Relaxed structures from a DFT study of Al at the coincidence interface of Ir(111) with Si-terminated 3C-SiC(111)

They can include metastable forms and reference structures, such as a clean host or a free molecule. Learned potentials proposed many of the starting structures, and made any amorphous part.

A periodic cell (AlC36Ir71Si36), relaxed in r2SCAN with the first 30 atoms held:
144
Lattice="8.1561 4.7089 0 -8.1561 4.7089 0 0 0 23.4848" pbc="T T T"
Si -2.705 1.571 20.454
Si -0.006 3.128 20.454
Si -2.704 4.687 20.454
Si 2.733 4.686 20.454
Si -5.423 6.28 20.454
Si 0.014 6.28 20.454
Si -2.725 7.837 20.454
Si 2.712 7.837 20.454
Si 0.015 9.395 20.454
C -1.805 3.129 20.968
C 3.632 3.129 20.968
C 0.914 7.838 20.968
C 0.914 1.559 21.086
C -4.524 4.698 21.055
C 0.914 4.698 21.055
C 6.351 4.698 21.055
C -1.805 6.268 21.086
C 3.632 6.268 21.086
Ir -0.452 0.756 23.014
Ir -4.537 3.143 23.014
Ir 0.901 3.143 23.014
Ir -5.864 5.487 23.014
Ir -3.17 5.465 23.014
Ir -0.427 5.487 23.014
Ir 2.267 5.465 23.014
Ir 5.011 5.487 23.014
Ir -1.818 7.852 23.014
Ir -1.805 3.129 23.057
Ir 3.632 3.129 23.057
Ir 0.914 7.838 23.057
Ir -3.171 2.336 1.742
Ir -0.433 2.341 1.746
Ir 2.266 2.334 1.744
Ir -7.25 4.711 1.745
Ir -4.524 4.697 1.681
Ir -1.812 4.71 1.742
Ir 0.912 4.699 1.681
Ir 3.627 4.71 1.742
Ir 6.348 4.696 1.681
Ir -0.451 7.043 1.742
Ir 2.284 7.05 1.743
Ir -3.153 7.051 1.743
Ir -1.802 1.555 3.932
Ir -5.881 3.919 3.93
Ir -3.163 3.91 3.949
Ir -0.443 3.919 3.932
Ir 2.267 3.914 3.931
Ir 4.989 3.915 3.947
Ir -4.52 6.264 3.933
Ir 0.916 6.271 3.948
Ir -0.451 8.623 3.933
Ir 0.913 1.559 3.972
Ir -1.806 6.268 3.965
Ir 3.632 6.268 3.965
Ir -0.453 0.781 6.16
Ir -4.521 3.133 6.158
Ir -1.815 3.135 6.176
Ir 0.925 3.133 6.161
Ir 3.644 3.138 6.175
Ir -5.882 5.475 6.16
Ir -3.17 5.498 6.162
Ir -0.453 5.472 6.161
Ir 2.271 5.484 6.159
Ir 4.996 5.483 6.159
Ir -1.787 7.837 6.162
Ir 0.917 7.827 6.176
Ir -0.442 2.34 8.369
Ir 2.268 2.345 8.37
Ir -3.175 2.355 8.384
Ir -7.237 4.704 8.368
Ir -4.527 4.708 8.382
Ir -1.79 4.699 8.398
Ir 0.91 4.693 8.382
Ir 3.648 4.705 8.382
Ir 6.361 4.699 8.382
Ir -3.171 7.042 8.399
Ir 2.271 7.038 8.383
Ir -0.451 7.066 8.398
Ir -1.888 1.556 10.587
Al 0.916 1.56 10.566
Ir -5.835 3.843 10.587
Ir -0.37 3.806 10.608
Ir 5.027 3.855 10.603
Ir -3.129 3.977 10.604
Ir 2.31 3.991 10.587
Ir -4.652 6.258 10.608
Ir -1.804 6.271 10.596
Ir 0.845 6.269 10.604
Ir 3.635 6.268 10.589
Ir -0.388 8.742 10.606
Si -2.632 1.558 12.889
Si -5.467 3.197 12.89
Si -0.027 3.197 12.905
Si 5.409 3.197 12.891
Si -2.751 4.632 12.892
Si 2.686 4.631 12.889
Si -5.353 6.265 12.905
Si 0.087 6.266 12.892
Si -0.033 9.343 12.904
C 0.914 1.559 13.433
C -1.804 6.268 13.411
C 3.633 6.268 13.414
C -1.805 3.13 13.597
C 3.634 3.129 13.597
C -4.522 4.697 13.605
C 0.915 4.7 13.605
C 6.35 4.698 13.605
C 0.914 7.837 13.597
Si 0.914 1.559 15.39
Si -1.804 6.268 15.396
Si 3.633 6.268 15.396
Si -1.805 3.128 15.453
Si 3.633 3.13 15.453
Si -4.523 4.697 15.459
Si 0.916 4.699 15.459
Si 6.35 4.699 15.459
Si 0.915 7.837 15.453
C -0.89 1.562 16.053
C -3.619 3.119 16.053
C 1.819 3.12 16.053
C -6.342 4.704 16.053
C -0.905 4.705 16.051
C 4.532 4.705 16.053
C -3.608 6.271 16.051
C 1.83 6.271 16.053
C -0.901 7.829 16.051
Si -0.892 1.561 17.94
Si -3.619 3.122 17.941
Si 1.819 3.123 17.94
Si -6.341 4.703 17.94
Si -0.903 4.703 17.94
Si 4.534 4.704 17.941
Si -3.611 6.27 17.94
Si 1.827 6.27 17.941
Si -0.901 7.831 17.94
C -5.42 3.13 18.556
C 0.017 3.13 18.555
C -2.717 4.706 18.555
C 2.72 4.706 18.556
C -5.433 6.259 18.555
C 0.004 6.259 18.555
C 5.442 6.259 18.556
C -2.702 7.839 18.555
C 0.002 9.415 18.555

A periodic cell (AlC36Ir71Si36), relaxed in r2SCAN with the first 30 atoms held:
144
Lattice="8.1561 4.7089 0 -8.1561 4.7089 0 0 0 23.4848" pbc="T T T"
Si -2.705 1.571 20.454
Si -0.006 3.128 20.454
Si -2.704 4.687 20.454
Si 2.733 4.686 20.454
Si -5.423 6.28 20.454
Si 0.014 6.28 20.454
Si -2.725 7.837 20.454
Si 2.712 7.837 20.454
Si 0.015 9.395 20.454
C -1.805 3.129 20.968
C 3.632 3.129 20.968
C 0.914 7.838 20.968
C 0.914 1.559 21.086
C -4.524 4.698 21.055
C 0.914 4.698 21.055
C 6.351 4.698 21.055
C -1.805 6.268 21.086
C 3.632 6.268 21.086
Ir -0.452 0.756 23.014
Ir -4.537 3.143 23.014
Ir 0.901 3.143 23.014
Ir -5.864 5.487 23.014
Ir -3.17 5.465 23.014
Ir -0.427 5.487 23.014
Ir 2.267 5.465 23.014
Ir 5.011 5.487 23.014
Ir -1.818 7.852 23.014
Ir -1.805 3.129 23.057
Ir 3.632 3.129 23.057
Ir 0.914 7.838 23.057
Ir -3.172 2.337 1.742
Ir -0.434 2.343 1.743
Ir -7.248 4.71 1.745
Ir -4.526 4.697 1.677
Ir 0.911 4.698 1.676
Ir 3.625 4.71 1.746
Ir 6.348 4.702 1.687
Ir -0.453 7.045 1.744
Ir -3.152 7.051 1.744
Ir 2.269 2.334 1.751
Ir -1.812 4.71 1.75
Ir 2.28 7.049 1.755
Ir -1.802 1.55 3.932
Ir -5.877 3.922 3.94
Ir -3.166 3.914 3.941
Ir -0.445 3.918 3.937
Ir 2.267 3.916 3.941
Ir 4.992 3.912 3.94
Ir -4.526 6.269 3.932
Ir 0.918 6.267 3.933
Ir -0.447 8.619 3.943
Ir 0.909 1.56 3.972
Ir -1.806 6.267 3.97
Ir 3.637 6.268 3.972
Ir -0.457 0.783 6.169
Ir -4.508 3.133 6.168
Ir -1.802 3.136 6.196
Ir 0.921 3.135 6.168
Ir 3.632 3.129 6.203
Ir -5.883 5.479 6.165
Ir -3.16 5.487 6.176
Ir -0.454 5.473 6.167
Ir 2.266 5.496 6.167
Ir 4.996 5.473 6.167
Ir -1.792 7.834 6.169
Ir 0.92 7.841 6.202
Ir 2.264 2.342 8.39
Ir -3.163 2.356 8.386
Ir -0.444 2.357 8.393
Ir -7.236 4.712 8.387
Ir -4.512 4.702 8.373
Al -1.814 4.702 8.415
Ir 0.901 4.702 8.371
Ir 3.636 4.707 8.388
Ir 6.355 4.701 8.377
Ir -3.152 7.041 8.386
Ir -0.455 7.045 8.384
Ir 2.28 7.043 8.387
Ir -1.854 1.571 10.6
Ir 0.925 1.559 10.598
Ir -5.858 3.861 10.599
Ir -0.421 3.881 10.622
Ir 5.029 3.872 10.601
Ir -3.127 3.961 10.606
Ir 2.306 3.953 10.598
Ir -1.796 6.24 10.562
Ir -4.557 6.259 10.595
Ir 0.855 6.263 10.595
Ir 3.635 6.266 10.584
Ir -0.418 8.674 10.597
Si -2.634 1.558 12.885
Si -5.466 3.195 12.883
Si -0.033 3.19 12.895
Si 5.413 3.195 12.884
Si -2.745 4.639 12.886
Si 2.687 4.632 12.882
Si -5.348 6.266 12.878
Si 0.078 6.267 12.884
Si -0.033 9.34 12.882
C 0.915 1.558 13.403
C -1.804 6.273 13.422
C 3.632 6.268 13.407
C -1.807 3.128 13.595
C 3.634 3.129 13.586
C -4.522 4.697 13.592
C 0.913 4.696 13.59
C 6.352 4.7 13.596
C 0.914 7.837 13.588
Si 0.915 1.558 15.391
Si 3.633 3.128 15.444
Si -4.523 4.698 15.449
Si -1.805 6.269 15.392
Si 3.632 6.268 15.389
Si 0.913 7.838 15.445
Si -1.805 3.129 15.45
Si 0.913 4.697 15.45
Si 6.352 4.699 15.452
C -0.889 1.562 16.048
C -3.62 3.119 16.047
C 1.818 3.12 16.045
C -6.342 4.704 16.045
C -0.905 4.705 16.049
C 4.532 4.705 16.046
C -3.609 6.27 16.047
C 1.828 6.27 16.044
C -0.9 7.83 16.049
Si -0.891 1.56 17.938
Si -3.62 3.122 17.937
Si 1.819 3.122 17.937
Si -6.341 4.703 17.937
Si -0.903 4.703 17.938
Si 4.534 4.703 17.937
Si -3.612 6.269 17.937
Si 1.826 6.269 17.936
Si -0.9 7.832 17.938
C -5.421 3.13 18.552
C 0.017 3.13 18.553
C -2.718 4.706 18.552
C 2.72 4.706 18.552
C -5.434 6.259 18.552
C 0.004 6.26 18.553
C 5.441 6.259 18.552
C -2.702 7.839 18.552
C 0.002 9.415 18.553

A periodic cell (AlC36Ir71Si36), relaxed in r2SCAN with the first 30 atoms held:
144
Lattice="8.1561 4.7089 0 -8.1561 4.7089 0 0 0 23.4848" pbc="T T T"
Si -2.705 1.571 20.454
Si -0.006 3.128 20.454
Si -2.704 4.687 20.454
Si 2.733 4.686 20.454
Si -5.423 6.28 20.454
Si 0.014 6.28 20.454
Si -2.725 7.837 20.454
Si 2.712 7.837 20.454
Si 0.015 9.395 20.454
C -1.805 3.129 20.968
C 3.632 3.129 20.968
C 0.914 7.838 20.968
C 0.914 1.559 21.086
C -4.524 4.698 21.055
C 0.914 4.698 21.055
C 6.351 4.698 21.055
C -1.805 6.268 21.086
C 3.632 6.268 21.086
Ir -0.452 0.756 23.014
Ir -4.537 3.143 23.014
Ir 0.901 3.143 23.014
Ir -5.864 5.487 23.014
Ir -3.17 5.465 23.014
Ir -0.427 5.487 23.014
Ir 2.267 5.465 23.014
Ir 5.011 5.487 23.014
Ir -1.818 7.852 23.014
Ir -1.805 3.129 23.057
Ir 3.632 3.129 23.057
Ir 0.914 7.838 23.057
Ir -0.436 2.342 1.744
Ir 2.266 2.335 1.742
Ir -4.526 4.697 1.677
Ir -1.812 4.71 1.743
Ir 0.911 4.697 1.683
Ir 3.626 4.71 1.743
Ir 6.349 4.697 1.677
Ir -0.452 7.044 1.742
Ir 2.284 7.051 1.743
Ir -3.174 2.334 1.753
Ir -7.249 4.713 1.754
Ir -3.151 7.049 1.754
Ir -1.798 1.556 3.941
Ir -5.878 3.913 3.94
Ir -3.165 3.919 3.941
Ir -0.443 3.918 3.941
Ir 2.269 3.915 3.941
Ir 4.992 3.922 3.94
Ir -4.527 6.265 3.94
Ir 0.915 6.265 3.941
Ir -0.452 8.619 3.941
Ir 0.913 1.556 3.962
Ir -1.808 6.27 3.962
Ir 3.634 6.269 3.962
Ir -0.448 0.781 6.165
Ir -4.51 3.127 6.165
Ir -1.8 3.132 6.203
Ir 0.924 3.135 6.168
Ir 3.629 3.133 6.203
Ir -5.89 5.476 6.165
Ir -3.168 5.495 6.165
Ir -0.444 5.476 6.169
Ir 2.264 5.488 6.169
Ir 4.99 5.481 6.165
Ir -1.798 7.838 6.164
Ir 0.915 7.834 6.203
Ir -3.173 2.345 8.388
Ir -0.436 2.354 8.384
Ir 2.26 2.357 8.382
Ir -7.237 4.71 8.387
Ir -4.523 4.7 8.374
Ir -1.786 4.708 8.381
Al 0.915 4.7 8.419
Ir 3.623 4.704 8.385
Ir 6.352 4.7 8.37
Ir -3.157 7.048 8.386
Ir -0.441 7.044 8.385
Ir 2.271 7.036 8.381
Ir -1.865 1.555 10.598
Ir 0.913 1.578 10.581
Ir -5.857 3.876 10.598
Ir -0.412 3.88 10.61
Ir 5.029 3.865 10.597
Ir -3.143 3.957 10.598
Ir 2.287 3.962 10.609
Ir -4.568 6.267 10.598
Ir -1.789 6.262 10.581
Ir 0.868 6.258 10.61
Ir 3.618 6.259 10.582
Ir -0.42 8.681 10.598
Si -2.634 1.559 12.883
Si -5.463 3.196 12.881
Si -0.016 3.19 12.889
Si 5.407 3.196 12.884
Si -2.753 4.635 12.881
Si 2.685 4.648 12.889
Si -5.354 6.264 12.88
Si 0.073 6.258 12.888
Si -0.032 9.341 12.884
C 0.917 1.554 13.417
C -1.811 6.268 13.417
C 3.635 6.274 13.417
C -1.799 3.13 13.58
C 3.628 3.134 13.579
C -4.524 4.698 13.595
C 0.914 4.699 13.603
C 6.351 4.698 13.594
C 0.912 7.832 13.58
Si 0.914 1.557 15.392
Si -1.802 3.13 15.442
Si 3.63 3.131 15.442
Si -1.807 6.269 15.392
Si 3.634 6.27 15.392
Si 0.913 7.835 15.442
Si -4.524 4.699 15.45
Si 0.914 4.699 15.457
Si 6.351 4.699 15.45
C -0.89 1.562 16.045
C -3.617 3.121 16.045
C 1.818 3.119 16.048
C -6.343 4.702 16.045
C -0.906 4.705 16.048
C 4.532 4.705 16.045
C -3.611 6.273 16.045
C 1.83 6.271 16.048
C -0.901 7.829 16.045
Si -0.893 1.561 17.936
Si -3.618 3.123 17.937
Si 1.818 3.122 17.938
Si -6.341 4.702 17.936
Si -0.904 4.703 17.938
Si 4.534 4.703 17.937
Si -3.612 6.271 17.936
Si 1.826 6.27 17.938
Si -0.9 7.832 17.937
C -5.42 3.13 18.552
C 0.016 3.13 18.552
C -2.718 4.707 18.552
C 2.72 4.706 18.552
C -5.434 6.259 18.552
C 0.004 6.26 18.552
C 5.441 6.259 18.552
C -2.702 7.839 18.552
C 0.001 9.415 18.552

A periodic cell (AlC36Ir71Si36), relaxed in r2SCAN with the first 30 atoms held:
144
Lattice="8.1561 4.7089 0 -8.1561 4.7089 0 0 0 23.4848" pbc="T T T"
Si -2.705 1.571 20.454
Si -0.006 3.128 20.454
Si -2.704 4.687 20.454
Si 2.733 4.686 20.454
Si -5.423 6.28 20.454
Si 0.014 6.28 20.454
Si -2.725 7.837 20.454
Si 2.712 7.837 20.454
Si 0.015 9.395 20.454
C -1.805 3.129 20.968
C 3.632 3.129 20.968
C 0.914 7.838 20.968
C 0.914 1.559 21.086
C -4.524 4.698 21.055
C 0.914 4.698 21.055
C 6.351 4.698 21.055
C -1.805 6.268 21.086
C 3.632 6.268 21.086
Ir -0.452 0.756 23.014
Ir -4.537 3.143 23.014
Ir 0.901 3.143 23.014
Ir -5.864 5.487 23.014
Ir -3.17 5.465 23.014
Ir -0.427 5.487 23.014
Ir 2.267 5.465 23.014
Ir 5.011 5.487 23.014
Ir -1.818 7.852 23.014
Ir -1.805 3.129 23.057
Ir 3.632 3.129 23.057
Ir 0.914 7.838 23.057
Ir -3.178 2.344 1.745
Ir 2.259 2.346 1.744
Ir -0.441 2.354 1.748
Ir -7.257 4.722 1.742
Ir -4.53 4.707 1.678
Ir -1.817 4.721 1.745
Ir 0.905 4.707 1.678
Ir 3.62 4.722 1.744
Ir 6.344 4.707 1.676
Ir -3.161 7.063 1.746
Ir -0.457 7.058 1.748
Ir 2.277 7.061 1.745
Ir -1.816 1.581 3.934
Ir -5.894 3.94 3.928
Ir -3.179 3.934 3.939
Ir -0.455 3.94 3.941
Ir 2.254 3.937 3.934
Ir 4.974 3.936 3.945
Ir -4.534 6.288 3.94
Ir 0.902 6.296 3.948
Ir -0.464 8.65 3.942
Ir 0.902 1.583 3.968
Ir -1.819 6.29 3.963
Ir 3.619 6.291 3.97
Ir -0.468 0.804 6.149
Ir 2.263 5.52 6.145
Ir -4.529 3.166 6.155
Ir -1.813 3.151 6.206
Ir 0.904 3.159 6.173
Ir 3.611 3.161 6.204
Ir -5.907 5.504 6.156
Ir -3.194 5.525 6.15
Ir -0.467 5.503 6.158
Ir 4.986 5.51 6.158
Ir -1.809 7.862 6.16
Ir 0.901 7.867 6.195
Ir -3.198 2.395 8.395
Ir -0.426 2.366 8.437
Ir 2.236 2.382 8.399
Ir -7.253 4.745 8.386
Ir -1.831 4.748 8.364
Ir 0.902 4.742 8.362
Ir 6.346 4.734 8.366
Ir -4.554 4.752 8.373
Ir 3.626 4.755 8.378
Ir -3.193 7.089 8.39
Ir -0.47 7.1 8.391
Ir 2.255 7.084 8.383
Al -0.495 4.024 10.439
Ir -1.931 1.57 10.58
Ir -5.878 3.915 10.604
Ir 4.99 3.93 10.615
Ir -3.146 4.006 10.598
Ir 2.324 4.007 10.574
Ir -4.645 6.296 10.602
Ir 0.813 6.304 10.595
Ir 3.581 6.341 10.575
Ir -1.849 6.352 10.587
Ir -0.421 8.749 10.593
Ir 0.701 1.888 10.948
Si -2.622 1.514 12.875
Si -5.445 3.159 12.877
Si 5.425 3.172 12.877
Si -2.723 4.602 12.88
Si 2.719 4.598 12.869
Si -5.308 6.215 12.898
Si 0.095 6.225 12.881
Si -0.007 9.281 12.891
Si 0.06 3.043 12.999
C -1.787 6.236 13.416
C 3.653 6.232 13.422
C 0.982 1.449 13.48
C -1.751 3.087 13.565
C 3.652 3.094 13.593
C -4.486 4.65 13.603
C 0.926 4.632 13.569
C 6.375 4.667 13.598
C 0.936 7.782 13.594
Si 0.945 1.511 15.434
Si -1.779 3.102 15.441
Si 3.651 3.102 15.448
Si 0.927 4.664 15.445
Si -1.791 6.245 15.391
Si 3.65 6.238 15.388
Si 0.93 7.801 15.449
Si -4.499 4.666 15.456
Si 6.368 4.67 15.453
C -0.869 1.534 16.049
C -3.595 3.089 16.043
C -0.889 4.68 16.043
C 4.549 4.679 16.049
C -3.593 6.245 16.049
C 1.844 6.235 16.042
C -0.885 7.803 16.049
C 1.835 3.091 16.05
C -6.318 4.662 16.061
Si -0.883 1.544 17.942
Si -3.605 3.104 17.937
Si 1.829 3.107 17.942
Si -6.327 4.68 17.948
Si -0.894 4.687 17.937
Si 4.544 4.686 17.938
Si 1.835 6.248 17.936
Si -3.601 6.254 17.939
Si -0.891 7.815 17.939
C 0.025 3.117 18.552
C -2.708 4.691 18.551
C 2.73 4.691 18.552
C -5.425 6.244 18.553
C 0.013 6.245 18.551
C 5.451 6.244 18.553
C -2.694 7.825 18.553
C 2.747 7.819 18.551
C 0.011 9.4 18.553

A slab (AlC36Ir71Si36, net moment 8.7 μB), relaxed in r2SCAN with the first 30 atoms held:
144
Lattice="8.1561 4.7089 0 -8.1561 4.7089 0 0 0 34.1" pbc="T T F"
Si -2.704 1.57 14.015
Si -0.006 3.127 14.015
Si -2.704 4.686 14.015
Si 2.734 4.686 14.015
Si -5.423 6.279 14.015
Si 0.014 6.279 14.015
Si -2.725 7.836 14.015
Si 2.713 7.836 14.015
Si 0.015 9.395 14.015
C -1.805 3.128 14.529
C 3.633 3.128 14.529
C 0.914 7.837 14.529
C 0.914 1.558 14.646
C -4.523 4.697 14.616
C 0.914 4.697 14.616
C 6.351 4.697 14.616
C -1.805 6.267 14.646
C 3.633 6.267 14.646
Ir -0.451 0.755 16.574
Ir -4.536 3.142 16.574
Ir -1.805 3.128 16.617
Ir 0.901 3.142 16.574
Ir 3.633 3.128 16.617
Ir -5.864 5.487 16.574
Ir -3.17 5.464 16.574
Ir -0.426 5.486 16.574
Ir 2.267 5.464 16.574
Ir 5.011 5.486 16.574
Ir 0.914 7.837 16.617
Ir -1.818 7.851 16.574
Si 0.008 3.128 6.496
Si -2.711 4.698 6.496
Si 2.726 4.698 6.496
Si -5.43 6.267 6.496
Si 0.007 6.267 6.496
Si 5.445 6.267 6.496
Si -2.71 7.837 6.496
Si 2.727 7.837 6.496
Si 0.007 9.407 6.496
C 0.914 1.558 7.087
C -1.805 3.128 7.083
C 3.633 3.128 7.083
C -4.524 4.698 7.087
C 0.914 4.698 7.087
C 6.351 4.698 7.087
C -1.805 6.267 7.087
C 3.633 6.267 7.087
C 0.914 7.837 7.083
Si 0.914 1.558 8.994
Si -1.805 3.128 8.99
Si 3.633 3.128 8.99
Si -4.524 4.698 8.994
Si 0.914 4.698 8.994
Si 6.351 4.698 8.994
Si -1.805 6.267 8.994
Si 3.632 6.267 8.994
Si 0.914 7.837 8.99
C -0.9 1.561 9.598
C -3.615 3.128 9.598
C 1.823 3.128 9.598
C -6.337 4.695 9.598
C -0.9 4.695 9.598
C 4.538 4.695 9.598
C -3.619 6.269 9.598
C 1.819 6.269 9.598
C -0.896 7.837 9.598
Si -0.9 1.56 11.5
Si -3.615 3.128 11.5
Si 1.822 3.128 11.5
Si -6.337 4.696 11.5
Si -0.899 4.696 11.5
Si 4.538 4.696 11.5
Si -3.619 6.269 11.5
Si 1.819 6.269 11.5
Si -0.897 7.837 11.5
C 0.018 3.127 12.104
C -8.153 4.707 12.104
C -2.715 4.707 12.104
C 2.722 4.707 12.104
C -5.436 6.259 12.104
C 0.001 6.259 12.104
C 5.439 6.259 12.104
C -2.701 7.835 12.104
C 2.737 7.835 12.104
Ir -4.524 4.694 18.729
Ir 0.911 4.699 18.729
Ir 6.346 4.694 18.73
Ir -3.174 2.333 18.789
Ir -0.432 2.337 18.791
Ir 2.261 2.332 18.789
Ir -7.248 4.712 18.79
Ir -1.811 4.709 18.79
Ir 3.627 4.71 18.79
Ir -3.152 7.047 18.791
Ir -0.455 7.042 18.79
Ir 2.284 7.047 18.79
Ir -1.804 1.555 20.982
Ir 0.914 1.557 21.025
Ir -5.88 3.914 20.981
Ir -3.161 3.91 20.992
Ir -0.441 3.913 20.981
Ir 2.27 3.913 20.982
Ir 4.99 3.911 20.991
Ir -4.525 6.264 20.982
Ir -1.805 6.265 21.014
Ir 0.913 6.27 20.992
Ir 3.632 6.266 21.014
Ir -0.448 8.623 20.982
Ir -0.447 0.773 23.226
Ir -4.528 3.127 23.224
Ir -1.812 3.132 23.209
Ir 0.917 3.128 23.227
Ir 3.641 3.131 23.208
Ir -5.882 5.48 23.227
Ir -3.167 5.49 23.224
Ir -0.45 5.474 23.224
Ir 2.278 5.477 23.224
Ir 4.996 5.488 23.224
Ir -1.794 7.835 23.225
Ir 0.914 7.827 23.209
Ir -0.432 2.334 25.44
Ir 2.263 2.336 25.438
Ir -3.161 2.35 25.428
Ir -7.242 4.712 25.44
Ir -4.529 4.7 25.438
Ir -1.81 4.69 25.427
Ir 0.914 4.69 25.438
Ir 3.638 4.69 25.427
Ir 6.358 4.7 25.438
Ir -0.436 7.049 25.427
Ir 2.266 7.049 25.427
Ir -3.167 7.059 25.427
Ir -1.81 1.548 27.6
Ir -5.868 3.911 27.6
Ir -3.155 3.909 27.604
Ir -0.436 3.922 27.6
Ir 2.269 3.923 27.6
Ir 4.986 3.907 27.603
Ir -4.518 6.256 27.6
Ir -1.803 6.268 27.607
Ir 0.914 6.275 27.604
Ir 3.635 6.267 27.607
Ir -0.455 8.623 27.6
Al 0.917 1.559 27.71

A slab (AlC36Ir71Si36, net moment 8.7 μB), relaxed in r2SCAN with the first 30 atoms held:
144
Lattice="8.1561 4.7089 0 -8.1561 4.7089 0 0 0 34.1" pbc="T T F"
Si -2.704 1.57 14.015
Si -0.006 3.127 14.015
Si -2.704 4.686 14.015
Si 2.734 4.686 14.015
Si -5.423 6.279 14.015
Si 0.014 6.279 14.015
Si -2.725 7.836 14.015
Si 2.713 7.836 14.015
Si 0.015 9.395 14.015
C -1.805 3.128 14.529
C 3.633 3.128 14.529
C 0.914 7.837 14.529
C 0.914 1.558 14.646
C -4.523 4.697 14.616
C 0.914 4.697 14.616
C 6.351 4.697 14.616
C -1.805 6.267 14.646
C 3.633 6.267 14.646
Ir -0.451 0.755 16.574
Ir -4.536 3.142 16.574
Ir -1.805 3.128 16.617
Ir 0.901 3.142 16.574
Ir 3.633 3.128 16.617
Ir -5.864 5.487 16.574
Ir -3.17 5.464 16.574
Ir -0.426 5.486 16.574
Ir 2.267 5.464 16.574
Ir 5.011 5.486 16.574
Ir 0.914 7.837 16.617
Ir -1.818 7.851 16.574
Si 0.009 3.128 6.496
Si -2.711 4.698 6.496
Si 2.726 4.698 6.496
Si -5.43 6.267 6.496
Si 0.007 6.267 6.496
Si 5.445 6.267 6.496
Si -2.71 7.837 6.496
Si 2.727 7.837 6.496
Si 0.008 9.407 6.496
C 0.914 1.558 7.087
C -1.805 3.128 7.083
C 3.633 3.128 7.083
C -4.523 4.698 7.087
C 0.914 4.698 7.087
C 6.351 4.698 7.087
C -1.805 6.267 7.087
C 3.633 6.267 7.087
C 0.914 7.837 7.083
Si 0.914 1.558 8.994
Si -1.805 3.128 8.99
Si 3.633 3.128 8.99
Si -4.523 4.698 8.994
Si 0.914 4.698 8.994
Si 6.351 4.698 8.994
Si -1.805 6.267 8.994
Si 3.633 6.267 8.994
Si 0.914 7.837 8.99
C -0.9 1.561 9.598
C -3.614 3.128 9.598
C 1.823 3.128 9.598
C -6.337 4.695 9.598
C -0.899 4.695 9.598
C 4.538 4.695 9.598
C -3.619 6.27 9.598
C 1.819 6.269 9.598
C -0.896 7.837 9.598
Si -0.899 1.56 11.5
Si -3.615 3.128 11.499
Si 1.823 3.128 11.5
Si -6.336 4.696 11.5
Si -0.899 4.696 11.5
Si 4.538 4.696 11.5
Si -3.618 6.269 11.5
Si 1.819 6.269 11.5
Si -0.896 7.837 11.5
C 0.018 3.127 12.105
C -8.152 4.707 12.104
C -2.715 4.707 12.104
C 2.723 4.707 12.104
C -5.436 6.259 12.104
C 0.002 6.259 12.104
C 5.439 6.259 12.104
C -2.701 7.835 12.104
C 2.737 7.835 12.105
Ir -4.527 4.695 18.722
Ir 0.911 4.695 18.723
Ir 6.348 4.702 18.732
Ir -3.177 2.335 18.786
Ir -0.432 2.339 18.787
Ir 2.268 2.332 18.797
Ir -7.248 4.71 18.791
Ir -1.812 4.711 18.794
Ir 3.626 4.71 18.791
Ir -3.152 7.047 18.788
Ir -0.456 7.043 18.787
Ir 2.279 7.046 18.799
Ir -1.806 1.551 20.973
Ir 0.909 1.56 21.019
Ir -5.88 3.915 20.984
Ir -3.163 3.915 20.984
Ir -0.446 3.915 20.983
Ir 2.27 3.915 20.985
Ir 4.993 3.911 20.984
Ir -4.528 6.268 20.977
Ir -1.806 6.265 21.018
Ir 0.915 6.267 20.977
Ir 3.636 6.269 21.019
Ir -0.446 8.62 20.985
Ir -0.448 0.774 23.224
Ir -4.513 3.134 23.226
Ir -1.805 3.132 23.226
Ir 0.906 3.135 23.225
Ir 3.631 3.129 23.229
Ir -5.885 5.482 23.225
Ir -3.164 5.484 23.222
Ir -0.45 5.481 23.223
Ir 2.273 5.485 23.225
Ir 4.991 5.48 23.225
Ir -1.803 7.828 23.225
Ir 0.915 7.838 23.229
Ir 2.271 2.346 25.423
Ir -3.152 2.364 25.432
Ir -0.457 2.364 25.433
Ir -7.244 4.699 25.425
Ir -4.5 4.7 25.427
Ir 0.892 4.699 25.428
Ir 3.631 4.698 25.426
Ir 6.351 4.696 25.419
Ir -3.154 7.033 25.433
Ir -0.456 7.033 25.431
Ir 2.275 7.055 25.426
Al -1.805 4.698 25.456
Ir -1.807 1.57 27.589
Ir 0.915 1.554 27.588
Ir -5.885 3.918 27.586
Ir -3.143 3.925 27.59
Ir -0.466 3.926 27.588
Ir 2.277 3.919 27.588
Ir 4.989 3.917 27.586
Ir -1.804 6.246 27.59
Ir -4.516 6.262 27.59
Ir 0.905 6.263 27.591
Ir 3.634 6.263 27.587
Ir -0.44 8.625 27.587
